Relaxed structures: Fm-3m MgO(100) on R3m ZrCl2(0001)

8 cells of MgO(100) on 7 of ZrCl2(0001), with [01-1] along [10-10]; the film is strained by +0.2% and −0.8% in the plane and +0.4% along its normal. The learned potential PET-MAD placed the film on the substrate, for up to three pairs of terminations. DFT then relaxed up to 6 Å on each side of the interface, with the rest of the substrate held and the rest of the film rigid, and the same atoms of each slab alone.

The interface (56 Cl, 72 Mg, 72 O and 28 Zr atoms), relaxed in r2SCAN+rVV10:
228
Lattice="0 5.8697 0 -11.8611 -2.9349 0 0 0 56" pbc="T T F"
Cl -10.166 -1.958 6.684
Cl -8.472 0.977 6.684
Cl -5.083 0.977 6.684
Cl -1.694 0.977 6.684
Cl -6.777 3.912 6.684
Cl -3.388 3.912 6.684
Cl 0 3.912 6.684
Zr -10.167 0 8.401
Zr -6.778 0 8.401
Zr -3.389 0 8.401
Zr -0.001 0 8.401
Zr -8.473 2.935 8.401
Zr -5.084 2.935 8.401
Zr -1.695 2.935 8.401
Cl -10.166 -1.957 10.114
Cl -8.472 0.978 10.114
Cl -5.083 0.978 10.114
Cl -1.694 0.978 10.114
Cl -6.778 3.913 10.114
Cl -3.389 3.913 10.114
Cl 0 3.913 10.114
Cl -10.167 0 13.138
Cl -6.778 0 13.138
Cl -3.389 0 13.138
Cl 0 0 13.138
Cl -8.472 2.935 13.138
Cl -5.083 2.935 13.138
Cl -1.694 2.935 13.138
Zr -8.472 -0.978 14.852
Zr -5.083 -0.978 14.852
Zr -10.167 1.957 14.852
Zr -6.778 1.957 14.852
Zr -3.389 1.957 14.852
Zr 0 1.957 14.852
Zr -1.694 4.891 14.852
Cl -10.167 0 16.566
Cl -6.778 0 16.566
Cl -3.389 0 16.566
Cl 0 0 16.566
Cl -8.472 2.935 16.566
Cl -5.083 2.935 16.566
Cl -1.694 2.935 16.566
Cl -8.472 -0.978 19.612
Cl -5.083 -0.978 19.612
Cl -10.167 1.957 19.612
Cl -6.778 1.957 19.612
Cl -3.389 1.957 19.612
Cl 0 1.957 19.612
Cl -1.694 4.891 19.612
Zr -10.167 -1.957 21.326
Zr -8.472 0.978 21.326
Zr -5.083 0.978 21.326
Zr -1.694 0.978 21.326
Zr -6.778 3.913 21.326
Zr -3.389 3.913 21.326
Zr 0 3.913 21.326
Cl -8.472 -0.978 23.04
Cl -5.083 -0.978 23.04
Cl -10.167 1.957 23.04
Cl -6.778 1.957 23.04
Cl -3.389 1.957 23.04
Cl 0 1.957 23.04
Cl -1.694 4.891 23.04
Cl -10.168 -1.974 26.065
Cl -8.475 0.961 26.067
Cl -5.086 0.961 26.066
Cl -1.696 0.961 26.064
Cl -6.779 3.895 26.067
Cl -3.391 3.895 26.068
Cl -0.002 3.895 26.068
Zr -10.168 -0.021 27.779
Zr -6.779 -0.018 27.779
Zr -3.39 -0.014 27.779
Zr -8.475 2.918 27.779
Zr -5.086 2.914 27.779
Zr -1.696 2.912 27.78
Zr -0.002 5.856 27.779
Cl -10.174 -1.974 29.499
Cl -8.467 0.964 29.49
Cl -5.08 0.961 29.498
Cl -1.696 0.96 29.502
Cl -6.787 3.898 29.491
Cl -3.394 3.901 29.484
Cl 0.001 3.901 29.484
Mg -10.564 -2.001 32.545
O -9.081 -0.533 32.515
O -6.116 -0.533 32.515
O -3.151 -0.533 32.516
Mg -7.6 0.934 32.55
Mg -4.634 0.934 32.545
Mg -1.669 0.934 32.544
O -9.082 2.402 32.515
O -6.117 2.402 32.515
O -3.151 2.402 32.514
O -0.186 2.402 32.514
Mg -7.598 3.869 32.549
O -0.186 5.337 32.516
Mg -10.565 0.934 32.555
Mg -4.633 3.869 32.554
Mg -1.668 3.869 32.557
O -10.564 -2.001 34.644
Mg -9.081 -0.534 34.634
Mg -6.116 -0.533 34.634
Mg -3.151 -0.532 34.634
O -10.564 0.934 34.644
O -7.599 0.934 34.644
O -4.634 0.934 34.644
O -1.668 0.934 34.644
Mg -9.082 2.402 34.634
Mg -6.117 2.401 34.634
Mg -3.151 2.4 34.634
Mg -0.186 2.4 34.634
O -7.599 3.869 34.644
O -4.634 3.869 34.644
O -1.668 3.869 34.644
Mg -0.186 5.338 34.634
Mg -10.564 -2.001 36.743
O -9.081 -0.533 36.745
O -6.116 -0.533 36.745
O -3.151 -0.533 36.745
Mg -10.564 0.934 36.743
Mg -7.599 0.934 36.743
Mg -4.634 0.934 36.743
Mg -1.668 0.934 36.743
O -9.082 2.401 36.745
O -6.116 2.401 36.745
O -3.151 2.401 36.745
O -0.186 2.401 36.745
Mg -7.599 3.869 36.743
Mg -4.634 3.869 36.743
Mg -1.668 3.869 36.743
O -0.186 5.336 36.745
O -10.564 -2.001 38.849
Mg -9.081 -0.533 38.849
Mg -6.116 -0.533 38.849
Mg -3.151 -0.533 38.849
O -10.564 0.934 38.849
O -7.599 0.934 38.849
O -4.633 0.934 38.849
O -1.668 0.934 38.849
Mg -9.081 2.401 38.849
Mg -6.116 2.401 38.849
Mg -3.151 2.401 38.849
Mg -0.186 2.401 38.849
O -7.599 3.869 38.849
O -4.633 3.869 38.849
O -1.668 3.869 38.849
Mg -0.186 5.336 38.849
Mg -10.564 -2.001 40.95
O -9.081 -0.533 40.95
O -6.116 -0.533 40.95
O -3.151 -0.533 40.95
Mg -10.564 0.934 40.95
Mg -7.599 0.934 40.95
Mg -4.633 0.934 40.95
Mg -1.668 0.934 40.95
O -9.081 2.401 40.95
O -6.116 2.401 40.95
O -3.151 2.401 40.95
O -0.186 2.401 40.95
Mg -7.599 3.869 40.95
Mg -4.633 3.869 40.95
Mg -1.668 3.869 40.95
O -0.186 5.336 40.95
O -10.564 -2.001 43.05
Mg -9.081 -0.533 43.05
Mg -6.116 -0.533 43.05
Mg -3.151 -0.533 43.05
O -10.564 0.934 43.05
O -7.599 0.934 43.05
O -4.633 0.934 43.05
O -1.668 0.934 43.05
Mg -9.081 2.401 43.05
Mg -6.116 2.401 43.05
Mg -3.151 2.401 43.05
Mg -0.186 2.401 43.05
O -7.599 3.869 43.05
O -4.633 3.869 43.05
O -1.668 3.869 43.05
Mg -0.186 5.336 43.05
O -9.083 -0.534 45.136
O -6.118 -0.534 45.136
O -3.153 -0.534 45.136
O -9.083 2.401 45.136
O -6.118 2.401 45.136
O -3.153 2.401 45.136
O -0.187 2.401 45.136
O -0.187 5.336 45.136
Mg -10.566 -2.001 45.154
Mg -10.566 0.934 45.154
Mg -7.601 0.934 45.154
Mg -4.636 0.934 45.154
Mg -1.67 0.934 45.154
Mg -7.601 3.868 45.154
Mg -4.636 3.869 45.154
Mg -1.67 3.868 45.154
O -10.567 -2.001 47.232
O -10.567 0.933 47.232
O -7.601 0.933 47.232
O -4.636 0.933 47.232
O -1.671 0.933 47.232
O -7.601 3.868 47.232
O -4.636 3.868 47.232
O -1.671 3.868 47.232
Mg -9.084 -0.534 47.251
Mg -6.119 -0.534 47.251
Mg -3.153 -0.534 47.251
Mg -9.084 2.401 47.251
Mg -6.119 2.401 47.251
Mg -3.153 2.401 47.251
Mg -0.188 2.401 47.251
Mg -0.188 5.336 47.251
Mg -10.567 -2.001 49.343
Mg -10.567 0.934 49.343
Mg -7.601 0.934 49.343
Mg -4.636 0.934 49.343
Mg -1.671 0.934 49.343
Mg -7.601 3.869 49.343
Mg -4.636 3.869 49.343
Mg -1.671 3.869 49.343
O -9.084 -0.534 49.358
O -6.118 -0.533 49.358
O -3.153 -0.533 49.358
O -9.084 2.401 49.358
O -6.118 2.401 49.358
O -3.153 2.401 49.358
O -0.188 2.401 49.358
O -0.188 5.336 49.358

The strained slab of Fm-3m MgO(100) alone (72 Mg and 72 O atoms), relaxed in r2SCAN+rVV10:
144
Lattice="0 5.8697 0 -11.8611 -2.9349 0 0 0 30.24" pbc="T T F"
Mg -10.562 -2.002 6.722
O -9.079 -0.535 6.682
O -6.114 -0.535 6.682
O -3.148 -0.535 6.682
Mg -10.562 0.933 6.722
Mg -7.596 0.933 6.722
Mg -4.631 0.933 6.722
Mg -1.666 0.933 6.722
O -9.079 2.4 6.682
O -6.114 2.4 6.682
O -3.148 2.4 6.682
O -0.183 2.4 6.682
Mg -7.596 3.867 6.722
Mg -4.631 3.867 6.722
Mg -1.666 3.867 6.722
O -0.183 5.335 6.682
O -10.562 -2.002 8.813
Mg -9.079 -0.535 8.806
Mg -6.114 -0.535 8.806
Mg -3.148 -0.535 8.806
O -10.562 0.933 8.813
O -7.596 0.933 8.813
O -4.631 0.933 8.813
O -1.666 0.933 8.813
Mg -9.079 2.4 8.806
Mg -6.114 2.4 8.806
Mg -3.148 2.4 8.806
Mg -0.183 2.4 8.806
O -7.596 3.867 8.813
O -4.631 3.867 8.813
O -1.666 3.867 8.813
Mg -0.183 5.335 8.806
Mg -10.562 -2.002 10.915
O -9.079 -0.535 10.915
O -6.114 -0.535 10.914
O -3.148 -0.535 10.914
Mg -10.562 0.933 10.915
Mg -7.596 0.933 10.915
Mg -4.631 0.933 10.915
Mg -1.666 0.933 10.915
O -9.079 2.4 10.915
O -6.114 2.4 10.914
O -3.148 2.4 10.914
O -0.183 2.4 10.915
Mg -7.596 3.867 10.915
Mg -4.631 3.867 10.915
Mg -1.666 3.867 10.915
O -0.183 5.335 10.914
O -10.561 -2.002 13.019
Mg -9.079 -0.535 13.019
Mg -6.113 -0.535 13.019
Mg -3.148 -0.535 13.019
O -10.561 0.933 13.019
O -7.596 0.933 13.019
O -4.631 0.933 13.019
O -1.665 0.933 13.019
Mg -9.079 2.4 13.019
Mg -6.113 2.4 13.019
Mg -3.148 2.4 13.019
Mg -0.183 2.4 13.019
O -7.596 3.868 13.019
O -4.631 3.868 13.019
O -1.665 3.867 13.019
Mg -0.183 5.335 13.019
Mg -10.561 -2.002 15.12
O -9.079 -0.535 15.12
O -6.113 -0.535 15.12
O -3.148 -0.535 15.12
Mg -10.561 0.933 15.12
Mg -7.596 0.933 15.12
Mg -4.631 0.933 15.12
Mg -1.665 0.933 15.12
O -9.079 2.4 15.12
O -6.113 2.4 15.12
O -3.148 2.4 15.12
O -0.183 2.4 15.12
Mg -7.596 3.868 15.12
Mg -4.631 3.868 15.12
Mg -1.665 3.867 15.12
O -0.183 5.335 15.12
O -10.561 -2.002 17.221
Mg -9.079 -0.535 17.221
Mg -6.113 -0.535 17.221
Mg -3.148 -0.535 17.221
O -10.561 0.933 17.221
O -7.596 0.933 17.221
O -4.631 0.933 17.221
O -1.665 0.933 17.221
Mg -9.079 2.4 17.221
Mg -6.113 2.4 17.221
Mg -3.148 2.4 17.221
Mg -0.183 2.4 17.221
O -7.596 3.868 17.221
O -4.631 3.868 17.221
O -1.665 3.867 17.221
Mg -0.183 5.335 17.221
Mg -10.563 -2.003 19.325
O -9.08 -0.535 19.307
O -6.115 -0.535 19.307
O -3.15 -0.535 19.307
Mg -10.563 0.932 19.325
Mg -7.598 0.932 19.325
Mg -4.633 0.932 19.325
Mg -1.667 0.932 19.325
O -9.08 2.4 19.307
O -6.115 2.4 19.307
O -3.15 2.4 19.307
O -0.184 2.4 19.307
Mg -7.598 3.867 19.325
Mg -4.633 3.867 19.325
Mg -1.667 3.867 19.325
O -0.184 5.335 19.307
O -10.564 -2.003 21.403
Mg -9.081 -0.535 21.422
Mg -6.116 -0.535 21.422
Mg -3.151 -0.535 21.422
O -10.564 0.932 21.403
O -7.599 0.932 21.403
O -4.633 0.932 21.403
O -1.668 0.932 21.403
Mg -9.081 2.4 21.422
Mg -6.116 2.4 21.422
Mg -3.151 2.4 21.422
Mg -0.185 2.4 21.422
O -7.599 3.867 21.403
O -4.633 3.867 21.403
O -1.668 3.867 21.403
Mg -0.185 5.335 21.422
Mg -10.564 -2.002 23.513
O -9.081 -0.535 23.529
O -6.115 -0.535 23.529
O -3.15 -0.535 23.529
Mg -10.564 0.932 23.513
Mg -7.599 0.932 23.513
Mg -4.633 0.932 23.513
Mg -1.668 0.932 23.513
O -9.081 2.4 23.529
O -6.115 2.4 23.529
O -3.15 2.4 23.529
O -0.185 2.4 23.529
Mg -7.599 3.867 23.513
Mg -4.633 3.867 23.513
Mg -1.668 3.867 23.513
O -0.185 5.335 23.529
